Relaxed structures: Pm-3m AuZn(111) on R-3m Bi4Se3(0001)

1 cell of AuZn(111) on 1 of Bi4Se3(0001), with [01-1] along [1-210]; the film is strained by −3.7% and −3.7% in the plane and +4.8% along its normal. The learned potential PET-MAD placed the film on the substrate, for up to three pairs of terminations. DFT then relaxed up to 6 Å on each side of the interface, with the rest of the substrate held and the rest of the film rigid, and the same atoms of each slab alone.

The interface (7 Au, 4 Bi, 3 Se and 7 Zn atoms), relaxed in r2SCAN+rVV10:
21
Lattice="4.2748 0 0 -2.1374 3.7021 0 0 0 40.32" pbc="T T F"
Se 0.002 0.004 7.303
Bi 0.003 2.473 8.765
Se 2.14 1.237 10.661
Bi 0 0 12.483
Se -0.002 2.465 14.011
Bi 2.183 1.188 16.594
Bi -2.089 3.653 18.307
Au 1.968 3.503 21.095
Zn -0.16 2.266 21.675
Au 1.989 1.026 22.703
Zn 1.968 3.494 23.787
Au -0.18 2.259 24.655
Zn 1.95 1.027 25.567
Au 1.95 3.492 26.567
Zn -0.188 2.258 27.518
Au 1.95 1.022 28.46
Zn 1.951 3.491 29.417
Au -0.186 2.256 30.265
Zn 1.95 1.021 31.411
Au 1.95 3.49 32.349
Zn -0.189 2.255 33.027

The strained slab of Pm-3m AuZn(111) alone (7 Au and 7 Zn atoms), relaxed in r2SCAN+rVV10:
14
Lattice="4.2748 0 0 -2.1374 3.7021 0 0 0 25.6" pbc="T T F"
Au 1.978 3.459 6.865
Zn -0.156 2.223 7.239
Au 1.993 0.983 8.369
Zn 1.971 3.465 9.526
Au -0.174 2.236 10.313
Zn 1.95 1.01 11.262
Au 1.953 3.477 12.27
Zn -0.185 2.243 13.22
Au 1.953 1.007 14.163
Zn 1.954 3.476 15.12
Au -0.183 2.24 15.968
Zn 1.953 1.006 17.113
Au 1.952 3.474 18.052
Zn -0.186 2.24 18.73

The interface (7 Au, 4 Bi, 3 Se and 7 Zn atoms), relaxed in r2SCAN+rVV10:
21
Lattice="4.2748 0 0 -2.1374 3.7021 0 0 0 40.32" pbc="T T F"
Se 0.002 0.004 7.36
Bi 0.003 2.473 8.822
Se 2.14 1.237 10.718
Bi 0 0 12.54
Se 0.002 2.467 14.067
Bi 2.199 1.204 16.634
Bi -2.072 3.67 18.339
Zn 2.182 3.591 21.083
Au 0.039 2.364 21.765
Zn 2.179 1.13 22.688
Au 2.17 3.607 23.827
Zn 0.038 2.368 24.695
Au 2.202 1.119 25.593
Zn 2.188 3.593 26.598
Au 0.05 2.359 27.548
Zn 2.187 1.125 28.506
Au 2.188 3.592 29.47
Zn 0.051 2.357 30.287
Au 2.191 1.12 31.399
Zn 2.19 3.588 32.488
Au 0.053 2.354 32.947

The strained slab of Pm-3m AuZn(111) alone (7 Au and 7 Zn atoms), relaxed in r2SCAN+rVV10:
14
Lattice="4.2748 0 0 -2.1374 3.7021 0 0 0 25.6" pbc="T T F"
Zn 2.196 3.586 6.8
Au 0.047 2.359 7.466
Zn 2.179 1.128 8.454
Au 2.161 3.608 9.608
Zn 0.032 2.37 10.427
Au 2.192 1.123 11.414
Zn 2.183 3.597 12.38
Au 0.045 2.363 13.33
Zn 2.182 1.129 14.288
Au 2.183 3.596 15.252
Zn 0.046 2.361 16.068
Au 2.186 1.123 17.181
Zn 2.185 3.591 18.27
Au 0.048 2.357 18.729

The interface (7 Au, 4 Bi, 3 Se and 7 Zn atoms), relaxed in r2SCAN+rVV10:
21
Lattice="4.2748 0 0 -2.1374 3.7021 0 0 0 40.32" pbc="T T F"
Bi 2.138 1.234 7.456
Bi 0.002 0 9.204
Se 0.001 2.469 11.8
Bi 2.137 1.234 13.301
Se -2.12 3.691 15.21
Bi 0.024 2.455 16.98
Se 2.154 1.221 18.5
Zn 2.148 1.182 20.961
Au 2.138 3.658 21.748
Zn 0.005 2.422 22.579
Au 2.135 1.195 23.731
Zn 2.142 3.659 24.622
Au 0.03 2.41 25.48
Zn 2.154 1.182 26.494
Au 2.154 3.65 27.444
Zn 0.016 2.416 28.402
Au 2.155 1.181 29.366
Zn 2.155 3.648 30.183
Au 0.02 2.41 31.295
Zn 2.156 1.177 32.384
Au 2.157 3.645 32.843
